Relaxed structures: P63/mmc C(0001) on P6/mmm CoSn(0001)

13 cells of C(0001) on 3 of CoSn(0001), with [2-750] along [1-100]; the film is strained by +2.3% and +2.3% in the plane and +0.4% along its normal. The learned potential PET-MAD placed the film on the substrate, for up to three pairs of terminations. DFT then relaxed up to 6 Å on each side of the interface, with the rest of the substrate held and the rest of the film rigid, and the same atoms of each slab alone.

The interface (C104Co27Sn27), relaxed in r2SCAN+rVV10:
158
Lattice="0 9.0603 0 -7.8464 -4.5301 0 0 0 36" pbc="T T F"
Sn -5.23 -3.017 6.52
Sn -2.616 -1.507 6.519
Sn -7.846 1.513 6.52
Sn -2.615 1.513 6.52
Sn -5.231 3.023 6.519
Sn 0 3.023 6.519
Sn -5.233 0 8.619
Sn -0.002 0 8.619
Sn -2.618 4.53 8.619
Co -6.541 -2.266 8.656
Co -3.925 -2.262 8.657
Co -2.617 0.002 8.657
Co -6.54 2.268 8.657
Co -3.925 2.264 8.656
Co -1.309 2.268 8.657
Co -5.232 4.532 8.657
Co -0.002 4.532 8.657
Co -1.31 6.794 8.656
Sn -5.23 -3.019 10.737
Sn -2.615 -1.507 10.738
Sn -7.845 1.511 10.737
Sn -2.614 1.511 10.737
Sn -5.23 3.023 10.738
Sn 0.001 3.023 10.738
Co -6.531 -2.25 12.799
Co -3.925 -2.26 12.793
Co -7.833 0.009 12.8
Co -2.619 -0.005 12.8
Co -6.531 2.254 12.821
Co -3.932 2.265 12.801
Co -1.31 2.271 12.8
Co -5.222 4.533 12.803
Co -1.297 6.792 12.825
Sn -5.225 0.001 12.925
Sn -7.845 -4.528 13.009
Sn -2.611 4.532 12.979
Sn -5.244 -3.005 14.885
Sn -7.818 1.512 14.93
Sn -2.638 1.5 14.875
Sn -5.231 3.044 14.905
Sn -0.003 3.031 14.882
Sn -2.607 7.525 14.895
Sn -0.042 0.016 16.162
Sn -5.23 -0.015 16.343
Sn -2.624 4.519 16.278
Co -6.607 -2.331 17.016
Co -7.729 -0.027 17.026
Co -2.735 -0.033 17.01
Co -3.896 2.301 16.991
Co -1.359 2.318 16.957
Co -5.239 4.601 17.032
Co -3.922 6.768 16.977
Co -6.483 2.372 17.107
Co -1.32 6.641 17.106
C -3.098 1.688 18.949
C -6.09 4.803 18.936
C -7.102 -3.19 18.963
C -6.704 -1.802 18.999
C -7.733 -0.751 18.982
C -2.483 -0.726 18.983
C -3.502 0.29 19.003
C -7.333 0.627 18.992
C -1.672 2.033 18.994
C -5.519 2.35 18.995
C -4.096 2.721 19
C -6.521 3.399 18.971
C -1.297 3.423 19.017
C -4.689 5.15 18.986
C -1.907 5.864 19.04
C -0.511 6.217 19.003
C -4.303 6.571 18.989
C -2.905 6.922 18.954
C -0.09 7.609 19.042
C -5.305 -1.447 19.075
C -1.066 -0.384 19.11
C -4.92 -0.066 19.137
C -5.916 0.965 19.103
C -0.666 0.982 19.075
C -3.684 4.115 19.105
C -2.306 4.462 19.139
C -5.711 -2.916 22.339
C -6.721 -1.876 22.345
C -3.904 -1.172 22.342
C -2.496 -0.828 22.343
C -7.327 0.564 22.343
C -2.093 0.569 22.347
C -0.684 0.91 22.34
C -4.508 1.264 22.348
C -3.1 1.611 22.349
C -6.923 1.959 22.343
C -5.515 2.306 22.342
C -0.283 2.308 22.348
C -2.695 3.007 22.343
C -1.288 3.353 22.35
C -5.109 3.702 22.346
C -3.702 4.049 22.341
C -7.522 4.4 22.347
C -6.114 4.747 22.343
C -0.888 4.75 22.341
C -4.304 6.491 22.345
C -1.489 7.19 22.348
C -6.321 -0.479 22.353
C -4.913 -0.132 22.356
C -3.3 5.447 22.352
C -1.893 5.794 22.351
C -0.08 7.534 22.351
C -7.183 -3.111 25.675
C -4.366 -2.414 25.675
C -6.78 -1.717 25.675
C -5.372 -1.368 25.675
C -7.786 -0.671 25.675
C -2.555 -0.671 25.675
C -1.147 -0.323 25.675
C -4.97 0.026 25.675
C -3.561 0.374 25.675
C -7.384 0.723 25.675
C -5.976 1.071 25.675
C -0.745 1.071 25.675
C -3.159 1.768 25.675
C -1.75 2.116 25.675
C -5.573 2.465 25.675
C -4.165 2.813 25.675
C -6.579 3.51 25.675
C -1.348 3.51 25.675
C -3.763 4.207 25.675
C -2.354 4.556 25.675
C -6.177 4.904 25.675
C -4.768 5.253 25.675
C -1.952 5.95 25.675
C -0.543 6.298 25.675
C -2.958 6.995 25.675
C -0.141 7.692 25.675
C -5.783 -2.771 29.221
C -4.374 -2.422 29.221
C -6.788 -1.725 29.221
C -3.972 -1.028 29.221
C -2.563 -0.68 29.221
C -6.386 -0.331 29.221
C -4.978 0.017 29.221
C -7.392 0.714 29.221
C -2.161 0.714 29.221
C -0.753 1.062 29.221
C -4.575 1.411 29.221
C -3.167 1.759 29.221
C -6.99 2.108 29.221
C -5.581 2.456 29.221
C -0.35 2.456 29.221
C -2.765 3.153 29.221
C -1.356 3.502 29.221
C -5.179 3.85 29.221
C -3.771 4.199 29.221
C -7.593 4.547 29.221
C -6.185 4.896 29.221
C -0.954 4.896 29.221
C -3.368 5.593 29.221
C -1.96 5.941 29.221
C -1.558 7.335 29.221
C -0.149 7.684 29.221

The strained slab of P63/mmc C(0001) alone (C104), relaxed in r2SCAN+rVV10:
104
Lattice="0 9.0603 0 -7.8464 -4.5301 0 0 0 24" pbc="T T F"
C -7.11 -3.251 6.977
C -6.707 -1.854 6.98
C -5.3 -1.51 6.978
C -7.714 -0.813 6.98
C -2.48 -0.81 6.98
C -1.073 -0.464 6.981
C -4.895 -0.113 6.979
C -3.488 0.231 6.978
C -7.311 0.585 6.98
C -5.903 0.928 6.979
C -0.669 0.933 6.978
C -3.084 1.628 6.979
C -1.677 1.974 6.98
C -5.499 2.326 6.979
C -4.091 2.67 6.98
C -6.506 3.369 6.978
C -1.275 3.372 6.978
C -3.689 4.069 6.979
C -2.282 4.414 6.978
C -6.104 4.767 6.979
C -4.696 5.111 6.979
C -1.878 5.811 6.978
C -0.471 6.156 6.979
C -4.293 6.509 6.979
C -2.885 6.853 6.98
C -0.067 7.553 6.98
C -5.674 -3.035 10.368
C -6.677 -1.989 10.368
C -3.865 -1.291 10.367
C -2.457 -0.942 10.367
C -6.276 -0.592 10.368
C -4.87 -0.246 10.366
C -7.284 0.446 10.367
C -2.052 0.453 10.366
C -0.647 0.798 10.367
C -4.465 1.151 10.368
C -3.057 1.493 10.367
C -6.882 1.844 10.368
C -5.473 2.193 10.367
C -0.241 2.197 10.367
C -2.659 2.892 10.368
C -1.251 3.241 10.368
C -5.075 3.592 10.368
C -3.667 3.933 10.368
C -7.486 4.289 10.368
C -6.081 4.632 10.369
C -0.843 4.637 10.367
C -3.256 5.329 10.368
C -1.85 5.676 10.367
C -4.266 6.369 10.368
C -1.452 7.074 10.367
C -0.043 7.42 10.367
C -7.104 -3.278 13.756
C -6.701 -1.884 13.756
C -5.293 -1.535 13.756
C -7.707 -0.838 13.756
C -2.476 -0.838 13.756
C -1.068 -0.49 13.756
C -4.891 -0.142 13.756
C -3.482 0.207 13.756
C -7.305 0.555 13.756
C -5.896 0.904 13.756
C -0.666 0.904 13.756
C -3.08 1.601 13.756
C -1.671 1.949 13.756
C -5.494 2.298 13.756
C -4.086 2.646 13.756
C -6.5 3.343 13.756
C -1.269 3.343 13.756
C -3.684 4.04 13.756
C -2.275 4.389 13.756
C -6.098 4.737 13.756
C -4.689 5.086 13.756
C -1.873 5.783 13.756
C -0.464 6.131 13.756
C -4.287 6.479 13.756
C -2.879 6.828 13.756
C -0.062 7.525 13.756
C -5.704 -2.938 17.302
C -6.71 -1.892 17.302
C -3.893 -1.195 17.302
C -2.485 -0.847 17.302
C -6.307 -0.498 17.302
C -4.899 -0.15 17.302
C -7.313 0.547 17.302
C -2.082 0.547 17.302
C -0.674 0.895 17.302
C -4.497 1.244 17.302
C -3.088 1.592 17.302
C -6.911 1.941 17.302
C -5.502 2.289 17.302
C -0.272 2.289 17.302
C -2.686 2.986 17.302
C -1.277 3.335 17.302
C -5.1 3.683 17.302
C -3.692 4.032 17.302
C -7.514 4.38 17.302
C -6.106 4.729 17.302
C -0.875 4.729 17.302
C -3.289 5.426 17.302
C -1.881 5.774 17.302
C -4.295 6.471 17.302
C -1.479 7.168 17.302
C -0.07 7.516 17.302

The interface (C104Co27Sn27), relaxed in r2SCAN+rVV10:
158
Lattice="0 9.0603 0 -7.8464 -4.5301 0 0 0 40.32" pbc="T T F"
Sn -5.23 3.019 7.209
Sn 0.001 3.019 7.209
Sn -2.615 7.549 7.209
Sn -5.23 0 8.982
Sn 0.001 0 8.982
Sn -2.615 4.53 8.982
Co -6.473 -2.304 9.198
Co -3.99 -2.303 9.197
Co -2.615 0.074 9.197
Co -6.606 2.228 9.197
Co -3.857 2.226 9.198
Co -1.375 2.228 9.197
Co -5.231 4.604 9.197
Co 0 4.604 9.197
Co -1.242 6.756 9.198
Sn -7.846 -1.509 11.208
Sn -2.615 -1.509 11.208
Sn -5.23 3.022 11.208
Sn -5.23 -3.019 11.302
Sn -2.615 1.511 11.302
Sn 0.001 6.041 11.302
Co -6.539 -2.265 13.34
Co -3.923 -2.265 13.34
Sn -5.231 0 13.34
Co -2.615 0 13.34
Sn 0 0 13.34
Co -6.539 2.265 13.34
Co -3.923 2.265 13.34
Co -1.308 2.265 13.34
Co -5.231 4.53 13.34
Sn -2.615 4.53 13.34
Co 0 4.53 13.34
Co -1.308 6.795 13.34
Sn -2.617 -1.509 15.374
Sn -5.23 3.019 15.375
Sn 0 3.021 15.373
Sn -5.232 -3.02 15.474
Sn -2.617 1.511 15.474
Sn -0.001 6.041 15.474
Co -6.622 -2.217 17.476
Co -3.841 -2.216 17.481
Co -2.616 -0.095 17.482
Co -6.456 2.312 17.482
Co -4.004 2.311 17.48
Co -1.225 2.313 17.48
Co -5.231 4.434 17.481
Co -0.001 4.434 17.481
Co -1.391 6.843 17.475
Sn -5.232 0.001 17.721
Sn -0.001 0 17.718
Sn -2.617 4.53 17.719
Sn -5.235 -3.02 19.442
Sn -2.606 1.509 19.448
Sn -0.008 6.043 19.443
C -7.287 -3.771 22.968
C -6.279 -2.722 22.977
C -3.863 -2.028 22.977
C -6.684 -1.331 22.971
C -4.269 -0.637 22.968
C -5.674 -0.284 22.969
C -1.854 0.062 22.963
C -3.261 0.411 22.975
C -6.08 1.107 22.977
C -0.845 1.111 22.968
C -7.485 1.459 22.981
C -3.667 1.803 22.972
C -5.071 2.155 22.971
C -1.252 2.501 22.968
C -2.658 2.852 22.971
C -5.476 3.546 22.971
C -0.244 3.549 22.971
C -6.881 3.899 22.968
C -3.061 4.243 22.968
C -4.467 4.594 22.974
C -0.648 4.94 22.976
C -2.053 5.292 22.97
C -4.872 5.985 22.983
C -2.458 6.683 22.968
C -0.043 7.381 22.975
C -1.449 7.732 22.972
C -6.441 -2.734 26.327
C -4.028 -2.037 26.326
C -5.434 -1.685 26.326
C -3.021 -0.988 26.327
C -5.839 -0.294 26.324
C -0.605 -0.293 26.326
C -7.245 0.057 26.324
C -3.425 0.404 26.325
C -4.831 0.754 26.326
C -1.009 1.099 26.326
C -7.65 1.448 26.324
C -2.415 1.45 26.328
C -5.235 2.146 26.327
C 0 2.146 26.324
C -6.641 2.495 26.327
C -2.82 2.841 26.327
C -4.226 3.193 26.326
C -0.406 3.538 26.326
C -7.046 3.887 26.328
C -1.811 3.889 26.324
C -4.631 4.584 26.329
C -6.037 4.934 26.326
C -2.217 5.281 26.328
C -3.623 5.632 26.327
C -1.21 6.33 26.326
C -1.615 7.721 26.324
C -7.275 -3.781 29.673
C -6.269 -2.735 29.673
C -3.855 -2.038 29.673
C -6.672 -1.341 29.673
C -4.257 -0.644 29.673
C -5.666 -0.296 29.673
C -1.843 0.053 29.673
C -3.251 0.401 29.673
C -6.068 1.098 29.673
C -0.837 1.098 29.673
C -7.476 1.446 29.673
C -3.654 1.795 29.673
C -5.062 2.143 29.673
C -1.239 2.492 29.673
C -2.648 2.84 29.673
C -5.464 3.537 29.673
C -0.233 3.537 29.673
C -6.873 3.886 29.673
C -3.05 4.234 29.673
C -4.458 4.583 29.673
C -0.636 4.931 29.673
C -2.044 5.28 29.673
C -4.861 5.977 29.673
C -2.447 6.673 29.673
C -0.032 7.37 29.673
C -1.441 7.719 29.673
C -6.258 -2.732 33.219
C -7.666 -2.384 33.219
C -3.844 -2.035 33.219
C -5.252 -1.687 33.219
C -2.837 -0.99 33.219
C -5.654 -0.293 33.219
C -7.063 0.055 33.219
C -3.24 0.404 33.219
C -4.648 0.752 33.219
C -0.826 1.101 33.219
C -7.465 1.449 33.219
C -2.234 1.449 33.219
C -5.051 2.146 33.219
C -6.459 2.495 33.219
C -2.636 2.843 33.219
C -4.045 3.192 33.219
C -0.222 3.54 33.219
C -6.861 3.888 33.219
C -1.63 3.889 33.219
C -4.447 4.585 33.219
C -5.855 4.934 33.219
C -2.033 5.282 33.219
C -3.441 5.631 33.219
C -1.027 6.328 33.219
C -1.429 7.722 33.219
C -0.423 8.767 33.219

The interface (C104Co27Sn27), relaxed in r2SCAN+rVV10:
158
Lattice="0 9.0603 0 -7.8464 -4.5301 0 0 0 38.4" pbc="T T F"
Sn -5.235 0.007 6.665
Sn -0.004 0.007 6.665
Sn -2.619 4.537 6.665
Co -6.534 -2.261 6.955
Co -3.93 -2.26 6.955
Co -2.622 -0.001 6.955
Co -6.545 2.27 6.955
Co -3.918 2.269 6.955
Co -1.314 2.27 6.955
Co -5.238 4.529 6.955
Co -0.007 4.529 6.955
Co -1.303 6.799 6.955
Sn -5.23 -3.02 8.967
Sn -2.615 -1.509 8.966
Sn -2.615 1.51 8.967
Sn -5.23 3.021 8.966
Sn 0.001 3.021 8.966
Sn 0.001 6.04 8.967
Co -6.539 -2.265 11.054
Co -3.923 -2.265 11.054
Sn -5.231 0 11.054
Co -2.615 0 11.054
Sn 0 0 11.054
Co -6.539 2.265 11.054
Co -3.923 2.265 11.054
Co -1.308 2.265 11.054
Co -5.231 4.53 11.054
Sn -2.615 4.53 11.054
Co 0 4.53 11.054
Co -1.308 6.795 11.054
Sn -2.617 -1.509 13.148
Sn -7.845 1.509 13.149
Sn -2.614 1.509 13.148
Sn -5.232 3.021 13.148
Sn -0.002 3.021 13.148
Sn -5.229 6.039 13.148
Co -6.539 -2.265 15.223
Co -3.923 -2.264 15.225
Co -2.615 0 15.225
Co -6.538 2.265 15.226
Co -3.923 2.265 15.224
Co -1.308 2.265 15.224
Co -5.23 4.53 15.224
Co 0 4.53 15.226
Co -1.308 6.795 15.226
Sn -5.231 0 15.283
Sn 0 0 15.283
Sn -2.615 4.53 15.283
Sn -5.232 -3.02 17.364
Sn -2.616 -1.51 17.367
Sn -2.615 1.51 17.366
Sn -5.229 3.021 17.366
Sn 0 3.018 17.366
Sn 0.001 6.04 17.368
C -5.12 -2.875 21.162
C -7.535 -2.178 21.155
C -6.128 -1.833 21.157
C -3.311 -1.131 21.157
C -1.903 -0.787 21.156
C -5.725 -0.434 21.159
C -4.318 -0.091 21.159
C -6.732 0.608 21.158
C -1.5 0.612 21.157
C -0.092 0.955 21.155
C -3.913 1.307 21.159
C -2.506 1.653 21.154
C -6.329 2.005 21.164
C -4.922 2.35 21.165
C -7.336 3.044 21.156
C -2.102 3.049 21.16
C -0.694 3.394 21.161
C -4.518 3.747 21.159
C -3.111 4.091 21.158
C -6.93 4.442 21.153
C -5.522 4.787 21.157
C -0.294 4.793 21.157
C -2.707 5.49 21.155
C -1.3 5.835 21.155
C -3.713 6.532 21.162
C -0.896 7.231 21.158
C -6.494 -3.296 24.539
C -7.501 -2.252 24.54
C -4.683 -1.551 24.535
C -3.275 -1.206 24.534
C -7.098 -0.854 24.538
C -5.69 -0.509 24.536
C -2.873 0.19 24.535
C -1.465 0.537 24.538
C -5.288 0.887 24.535
C -3.881 1.231 24.536
C -7.701 1.584 24.537
C -6.294 1.93 24.537
C -1.063 1.934 24.541
C -3.476 2.629 24.539
C -2.069 2.974 24.541
C -5.89 3.328 24.54
C -4.482 3.673 24.539
C -6.897 4.369 24.54
C -1.665 4.371 24.539
C -0.257 4.718 24.538
C -4.08 5.07 24.538
C -2.673 5.414 24.538
C -5.086 6.11 24.536
C -2.269 6.812 24.536
C -0.861 7.156 24.536
C -0.458 8.554 24.537
C -5.154 -2.799 27.886
C -7.568 -2.102 27.886
C -6.159 -1.754 27.886
C -3.343 -1.057 27.886
C -1.934 -0.709 27.886
C -5.757 -0.36 27.886
C -4.349 -0.012 27.886
C -6.763 0.685 27.886
C -1.532 0.685 27.886
C -0.124 1.034 27.886
C -3.946 1.382 27.886
C -2.538 1.731 27.886
C -6.361 2.079 27.886
C -4.952 2.428 27.886
C -7.367 3.125 27.886
C -2.136 3.125 27.886
C -0.727 3.473 27.886
C -4.55 3.822 27.886
C -3.142 4.17 27.886
C -6.964 4.519 27.886
C -5.556 4.867 27.886
C -0.325 4.867 27.886
C -2.739 5.564 27.886
C -1.331 5.912 27.886
C -3.745 6.609 27.886
C -0.929 7.306 27.886
C -6.57 -3.156 31.432
C -5.162 -2.808 31.432
C -7.576 -2.111 31.432
C -4.759 -1.414 31.432
C -3.351 -1.066 31.432
C -7.174 -0.717 31.432
C -5.765 -0.369 31.432
C -2.949 0.328 31.432
C -1.54 0.677 31.432
C -5.363 1.025 31.432
C -3.955 1.374 31.432
C -7.777 1.722 31.432
C -6.369 2.071 31.432
C -1.138 2.071 31.432
C -3.552 2.768 31.432
C -2.144 3.116 31.432
C -5.966 3.465 31.432
C -4.558 3.813 31.432
C -6.972 4.51 31.432
C -1.742 4.51 31.432
C -0.333 4.859 31.432
C -4.156 5.207 31.432
C -2.747 5.556 31.432
C -2.345 6.949 31.432
C -0.937 7.298 31.432
C -0.534 8.692 31.432
